Relaxed structures from a DFT study of the etch step *Mo + *Cl → MoCl(g) (the Mo is an adatom, and takes Cl from the terrace) on Mo(110) with 0.9 Cl per nm² on its terrace

They can include metastable forms and reference structures, such as a clean host or a free molecule. Learned potentials proposed many of the starting structures, and made any amorphous part.

A slab (1 Cl and 65 Mo atoms), relaxed in r2SCAN+rVV10 with the first 32 atoms held:
66
Lattice="10.8912 0 0 -3.6304 10.2683 0 0 0 22.5" pbc="T T F"
Mo 0.908 1.284 6
Mo 3.63 1.284 6
Mo 6.353 1.284 6
Mo 9.076 1.284 6
Mo 0 3.851 6
Mo 2.723 3.851 6
Mo 5.446 3.851 6
Mo 8.168 3.851 6
Mo -0.908 6.418 6
Mo 1.815 6.418 6
Mo 4.538 6.418 6
Mo 7.261 6.418 6
Mo -1.815 8.985 6
Mo 0.908 8.985 6
Mo 3.63 8.985 6
Mo 6.353 8.985 6
Mo 0 0 8.223
Mo 2.723 0 8.223
Mo 5.446 0 8.223
Mo 8.168 0 8.223
Mo -0.908 2.567 8.223
Mo 1.815 2.567 8.223
Mo 4.538 2.567 8.223
Mo 7.261 2.567 8.223
Mo -1.815 5.134 8.223
Mo 0.908 5.134 8.223
Mo 3.63 5.134 8.223
Mo 6.353 5.134 8.223
Mo -2.723 7.701 8.223
Mo 0 7.701 8.223
Mo 2.723 7.701 8.223
Mo 5.446 7.701 8.223
Mo 0.893 1.255 10.419
Mo 6.358 1.297 10.442
Mo 2.723 3.85 10.418
Mo -0.897 6.396 10.446
Mo 4.557 6.447 10.423
Mo 3.629 1.268 10.468
Mo 9.067 1.288 10.46
Mo -0.007 3.839 10.451
Mo 5.454 3.859 10.453
Mo 8.171 3.853 10.456
Mo 1.817 6.426 10.457
Mo 7.272 6.414 10.463
Mo -1.801 8.972 10.472
Mo 0.904 8.987 10.47
Mo 3.619 8.998 10.463
Mo 6.354 8.988 10.455
Mo 0.015 0 12.566
Mo 2.662 0.014 12.634
Mo 5.464 0.007 12.636
Mo 8.147 0.002 12.589
Mo 1.807 2.566 12.6
Mo 7.248 2.567 12.596
Mo 9.956 2.579 12.598
Mo -1.793 5.141 12.595
Mo 3.641 5.141 12.603
Mo 6.391 5.105 12.603
Mo 0.028 7.67 12.632
Mo 2.767 7.671 12.601
Mo 5.442 7.699 12.566
Mo 8.154 7.693 12.581
Mo 4.538 2.597 12.665
Mo 0.926 5.129 12.68
Mo 2.723 3.848 14.394
Cl 0.388 9.35 14.537

A slab (1 Cl and 65 Mo atoms), relaxed in r2SCAN+rVV10 with the first 32 atoms held:
66
Lattice="10.8912 0 0 -3.6304 10.2683 0 0 0 22.5" pbc="T T F"
Mo 0.908 1.284 6
Mo 3.63 1.284 6
Mo 6.353 1.284 6
Mo 9.076 1.284 6
Mo 0 3.851 6
Mo 2.723 3.851 6
Mo 5.446 3.851 6
Mo 8.168 3.851 6
Mo -0.908 6.418 6
Mo 1.815 6.418 6
Mo 4.538 6.418 6
Mo 7.261 6.418 6
Mo -1.815 8.985 6
Mo 0.908 8.985 6
Mo 3.63 8.985 6
Mo 6.353 8.985 6
Mo 0 0 8.223
Mo 2.723 0 8.223
Mo 5.446 0 8.223
Mo 8.168 0 8.223
Mo -0.908 2.567 8.223
Mo 1.815 2.567 8.223
Mo 4.538 2.567 8.223
Mo 7.261 2.567 8.223
Mo -1.815 5.134 8.223
Mo 0.908 5.134 8.223
Mo 3.63 5.134 8.223
Mo 6.353 5.134 8.223
Mo -2.723 7.701 8.223
Mo 0 7.701 8.223
Mo 2.723 7.701 8.223
Mo 5.446 7.701 8.223
Mo -0.027 3.825 10.424
Mo 8.162 3.84 10.447
Mo 1.815 6.423 10.425
Mo 4.546 6.43 10.442
Mo 0.921 8.992 10.45
Mo 3.648 9.014 10.424
Mo 6.359 8.987 10.444
Mo 0.911 1.276 10.454
Mo 3.631 1.28 10.456
Mo 6.346 1.29 10.462
Mo 9.075 1.284 10.459
Mo 2.721 3.839 10.451
Mo 5.442 3.855 10.458
Mo -0.914 6.413 10.478
Mo 7.27 6.414 10.467
Mo -1.801 8.972 10.474
Mo 0.006 -0.001 12.584
Mo 5.416 0.005 12.602
Mo -0.902 2.602 12.565
Mo 1.848 2.551 12.604
Mo 4.547 2.568 12.604
Mo 7.259 2.573 12.586
Mo -1.789 5.123 12.649
Mo 0.948 5.096 12.588
Mo 6.334 5.129 12.585
Mo 2.722 7.701 12.602
Mo 5.47 7.673 12.6
Mo 8.087 7.76 12.627
Mo -0.903 10.261 12.588
Mo 4.532 10.254 12.555
Mo 3.656 5.131 12.685
Mo 0.042 7.669 12.746
Mo 1.948 6.333 14.387
Cl -1.604 6.841 14.576

A slab (1 Cl and 65 Mo atoms), relaxed in r2SCAN+rVV10 with the first 32 atoms held:
66
Lattice="10.8912 0 0 -3.6304 10.2683 0 0 0 22.5" pbc="T T F"
Mo 0.908 1.284 6
Mo 3.63 1.284 6
Mo 6.353 1.284 6
Mo 9.076 1.284 6
Mo 0 3.851 6
Mo 2.723 3.851 6
Mo 5.446 3.851 6
Mo 8.168 3.851 6
Mo -0.908 6.418 6
Mo 1.815 6.418 6
Mo 4.538 6.418 6
Mo 7.261 6.418 6
Mo -1.815 8.985 6
Mo 0.908 8.985 6
Mo 3.63 8.985 6
Mo 6.353 8.985 6
Mo 0 0 8.223
Mo 2.723 0 8.223
Mo 5.446 0 8.223
Mo 8.168 0 8.223
Mo -0.908 2.567 8.223
Mo 1.815 2.567 8.223
Mo 4.538 2.567 8.223
Mo 7.261 2.567 8.223
Mo -1.815 5.134 8.223
Mo 0.908 5.134 8.223
Mo 3.63 5.134 8.223
Mo 6.353 5.134 8.223
Mo -2.723 7.701 8.223
Mo 0 7.701 8.223
Mo 2.723 7.701 8.223
Mo 5.446 7.701 8.223
Mo 0.884 1.255 10.43
Mo 3.627 1.275 10.448
Mo 9.069 1.303 10.443
Mo 2.722 3.85 10.428
Mo 5.452 3.861 10.448
Mo 1.806 6.419 10.44
Mo 4.553 6.454 10.437
Mo 6.349 1.29 10.459
Mo -0.006 3.842 10.455
Mo 8.167 3.852 10.451
Mo -0.898 6.41 10.457
Mo 7.268 6.416 10.45
Mo -1.809 8.976 10.453
Mo 0.909 8.981 10.454
Mo 3.628 8.991 10.473
Mo 6.344 8.99 10.475
Mo 0.015 0.013 12.555
Mo 8.138 0.029 12.626
Mo 5.379 0.066 12.599
Mo 7.252 2.547 12.592
Mo 1.799 2.56 12.603
Mo 9.955 2.586 12.599
Mo -1.803 5.14 12.589
Mo 3.629 5.137 12.594
Mo 6.366 5.114 12.6
Mo 5.515 7.643 12.606
Mo -2.724 7.708 12.586
Mo 0.025 7.691 12.599
Mo 2.667 7.738 12.631
Mo -0.884 10.247 12.606
Mo 4.514 2.586 12.697
Mo 0.931 5.125 12.682
Mo 2.734 3.834 14.391
Cl 4.207 8.599 14.515

A molecule (1 Cl and 1 Mo atoms, net moment 5 μB), relaxed in r2SCAN+rVV10:
2
pbc="F F F"
Mo 0.241 -1.114 -0.072
Cl -0.241 1.114 0.072

A slab (1 Cl and 65 Mo atoms), relaxed in r2SCAN+rVV10 with the first 32 atoms held:
66
Lattice="10.8912 0 0 -3.6304 10.2683 0 0 0 22.5" pbc="T T F"
Mo 0.908 1.284 6
Mo 3.63 1.284 6
Mo 6.353 1.284 6
Mo 9.076 1.284 6
Mo 0 3.851 6
Mo 2.723 3.851 6
Mo 5.446 3.851 6
Mo 8.168 3.851 6
Mo -0.908 6.418 6
Mo 1.815 6.418 6
Mo 4.538 6.418 6
Mo 7.261 6.418 6
Mo -1.815 8.985 6
Mo 0.908 8.985 6
Mo 3.63 8.985 6
Mo 6.353 8.985 6
Mo 0 0 8.223
Mo 2.723 0 8.223
Mo 5.446 0 8.223
Mo 8.168 0 8.223
Mo -0.908 2.567 8.223
Mo 1.815 2.567 8.223
Mo 4.538 2.567 8.223
Mo 7.261 2.567 8.223
Mo -1.815 5.134 8.223
Mo 0.908 5.134 8.223
Mo 3.63 5.134 8.223
Mo 6.353 5.134 8.223
Mo -2.723 7.701 8.223
Mo 0 7.701 8.223
Mo 2.723 7.701 8.223
Mo 5.446 7.701 8.223
Mo 3.606 1.268 10.439
Mo 6.336 1.271 10.443
Mo 5.437 3.835 10.439
Mo 8.17 3.864 10.45
Mo 4.541 6.428 10.445
Mo 7.283 6.452 10.417
Mo 3.635 8.982 10.449
Mo 0.892 1.286 10.452
Mo 9.072 1.291 10.46
Mo -0.002 3.848 10.46
Mo 2.726 3.842 10.475
Mo -0.896 6.415 10.453
Mo 1.825 6.407 10.457
Mo -1.81 8.989 10.463
Mo 0.915 8.974 10.456
Mo 6.349 8.992 10.457
Mo 10.887 0.006 12.589
Mo 4.577 2.511 12.649
Mo -0.897 2.56 12.606
Mo 1.801 2.595 12.627
Mo 9.066 5.107 12.627
Mo 0.864 5.168 12.583
Mo 6.373 5.183 12.572
Mo -0.003 7.694 12.59
Mo 2.74 7.657 12.592
Mo 5.425 7.732 12.611
Mo 8.156 7.693 12.561
Mo -0.899 10.255 12.558
Mo 1.832 10.254 12.585
Mo 4.547 10.253 12.602
Mo 7.258 2.541 12.679
Mo 3.633 5.152 12.682
Mo 5.866 3.738 14.411
Cl 3.308 3.444 14.712

A slab (1 Cl and 65 Mo atoms), relaxed in r2SCAN+rVV10 with the first 32 atoms held:
66
Lattice="10.8912 0 0 -3.6304 10.2683 0 0 0 22.5" pbc="T T F"
Mo 0.908 1.284 6
Mo 3.63 1.284 6
Mo 6.353 1.284 6
Mo 9.076 1.284 6
Mo 0 3.851 6
Mo 2.723 3.851 6
Mo 5.446 3.851 6
Mo 8.168 3.851 6
Mo -0.908 6.418 6
Mo 1.815 6.418 6
Mo 4.538 6.418 6
Mo 7.261 6.418 6
Mo -1.815 8.985 6
Mo 0.908 8.985 6
Mo 3.63 8.985 6
Mo 6.353 8.985 6
Mo 0 0 8.223
Mo 2.723 0 8.223
Mo 5.446 0 8.223
Mo 8.168 0 8.223
Mo -0.908 2.567 8.223
Mo 1.815 2.567 8.223
Mo 4.538 2.567 8.223
Mo 7.261 2.567 8.223
Mo -1.815 5.134 8.223
Mo 0.908 5.134 8.223
Mo 3.63 5.134 8.223
Mo 6.353 5.134 8.223
Mo -2.723 7.701 8.223
Mo 0 7.701 8.223
Mo 2.723 7.701 8.223
Mo 5.446 7.701 8.223
Mo 3.635 1.281 10.45
Mo -0.025 3.835 10.439
Mo 2.706 3.838 10.444
Mo 1.808 6.403 10.44
Mo 4.541 6.432 10.449
Mo 0.911 8.996 10.445
Mo 3.653 9.019 10.417
Mo 0.915 1.273 10.455
Mo 6.35 1.291 10.458
Mo 9.081 1.288 10.463
Mo 5.441 3.858 10.46
Mo 8.152 3.853 10.451
Mo -0.905 6.409 10.473
Mo 7.259 6.415 10.46
Mo -1.806 8.976 10.458
Mo 6.365 8.982 10.453
Mo 5.426 0.031 12.609
Mo -0.9 2.553 12.557
Mo 1.833 2.552 12.586
Mo 4.547 2.554 12.601
Mo 7.256 2.573 12.588
Mo 6.366 5.128 12.605
Mo 9.061 5.161 12.629
Mo 5.437 7.675 12.627
Mo 8.125 7.739 12.582
Mo 2.745 7.751 12.573
Mo -0.892 10.225 12.59
Mo 4.527 10.26 12.561
Mo 7.259 10.263 12.591
Mo 0.943 5.078 12.65
Mo 3.626 5.111 12.679
Mo 0.009 7.715 12.68
Mo 2.229 6.303 14.413
Cl -0.33 6.014 14.711

A slab (1 Cl and 65 Mo atoms), relaxed in r2SCAN+rVV10 with the first 32 atoms held:
66
Lattice="10.8912 0 0 -3.6304 10.2683 0 0 0 22.5" pbc="T T F"
Mo 0.908 1.284 6
Mo 3.63 1.284 6
Mo 6.353 1.284 6
Mo 9.076 1.284 6
Mo 0 3.851 6
Mo 2.723 3.851 6
Mo 5.446 3.851 6
Mo 8.168 3.851 6
Mo -0.908 6.418 6
Mo 1.815 6.418 6
Mo 4.538 6.418 6
Mo 7.261 6.418 6
Mo -1.815 8.985 6
Mo 0.908 8.985 6
Mo 3.63 8.985 6
Mo 6.353 8.985 6
Mo 0 0 8.223
Mo 2.723 0 8.223
Mo 5.446 0 8.223
Mo 8.168 0 8.223
Mo -0.908 2.567 8.223
Mo 1.815 2.567 8.223
Mo 4.538 2.567 8.223
Mo 7.261 2.567 8.223
Mo -1.815 5.134 8.223
Mo 0.908 5.134 8.223
Mo 3.63 5.134 8.223
Mo 6.353 5.134 8.223
Mo -2.723 7.701 8.223
Mo 0 7.701 8.223
Mo 2.723 7.701 8.223
Mo 5.446 7.701 8.223
Mo 2.699 3.818 10.418
Mo 5.433 3.843 10.449
Mo -0.904 6.414 10.45
Mo 1.805 6.41 10.445
Mo 4.549 6.43 10.441
Mo 7.267 6.438 10.443
Mo 6.36 9.014 10.439
Mo 0.905 1.278 10.463
Mo 3.637 1.273 10.453
Mo 6.355 1.286 10.46
Mo 9.068 1.298 10.45
Mo -0.008 3.852 10.457
Mo 8.16 3.853 10.46
Mo -1.803 8.982 10.455
Mo 0.92 8.979 10.457
Mo 3.64 8.986 10.474
Mo 2.729 0.004 12.59
Mo 5.398 0.029 12.582
Mo 8.137 0.005 12.627
Mo 1.819 2.581 12.562
Mo 4.561 2.584 12.627
Mo 7.272 2.557 12.605
Mo 9.976 2.569 12.588
Mo -1.799 5.13 12.602
Mo 0.872 5.143 12.608
Mo 3.592 5.096 12.574
Mo -2.704 7.69 12.585
Mo 0.047 7.702 12.591
Mo -3.616 10.265 12.557
Mo 6.374 5.145 12.678
Mo 2.71 7.689 12.679
Mo 5.511 7.685 12.65
Mo 4.785 6.063 14.414
Cl 4.207 8.569 14.714
